Relaxed crystal structures

HfNbBe2B2 (P63/mmc), relaxed in r2SCAN:
{"group": "P6_3/mmc", "cell": {"a": 3.315, "c": 13.371}, "sites": [["Hf", "2a", 0, 0, 0], ["Nb", "2b", 0, 0, 0.25], ["Be", "4f", "1/3", "2/3", 0.1313], ["B", "4f", "1/3", "2/3", 0.6289]]}

Hf2BeB3 (P63/mmc), relaxed in r2SCAN:
{"group": "P6_3/mmc", "cell": {"a": 3.249, "c": 13.778}, "sites": [["Hf", "4e", 0, 0, 0.1249], ["B", "4f", "1/3", "2/3", 0.0015], ["Be", "2c", "1/3", "2/3", 0.25], ["B", "2d", "1/3", "2/3", 0.75]]}

TiTaBe2B2 (P63/mmc), relaxed in r2SCAN:
{"group": "P6_3/mmc", "cell": {"a": 3.253, "c": 12.797}, "sites": [["Ti", "2a", 0, 0, 0], ["Ta", "2b", 0, 0, 0.25], ["Be", "4f", "1/3", "2/3", 0.1238], ["B", "4f", "1/3", "2/3", 0.6235]]}

ScTaBe2B2 (P63/mmc), relaxed in r2SCAN:
{"group": "P6_3/mmc", "cell": {"a": 3.322, "c": 13.489}, "sites": [["Sc", "2a", 0, 0, 0], ["Ta", "2b", 0, 0, 0.25], ["Be", "4f", "1/3", "2/3", 0.1341], ["B", "4f", "1/3", "2/3", 0.6334]]}

ZrNbBe2B2 (P63/mmc), relaxed in r2SCAN:
{"group": "P6_3/mmc", "cell": {"a": 3.335, "c": 13.507}, "sites": [["Zr", "2a", 0, 0, 0], ["Nb", "2b", 0, 0, 0.25], ["Be", "4f", "1/3", "2/3", 0.1329], ["B", "4f", "1/3", "2/3", 0.6313]]}

HfTaBe2B2 (P63/mmc), relaxed in r2SCAN:
{"group": "P6_3/mmc", "cell": {"a": 3.3, "c": 13.361}, "sites": [["Hf", "2a", 0, 0, 0], ["Ta", "2b", 0, 0, 0.25], ["Be", "4f", "1/3", "2/3", 0.1312], ["B", "4f", "1/3", "2/3", 0.63]]}
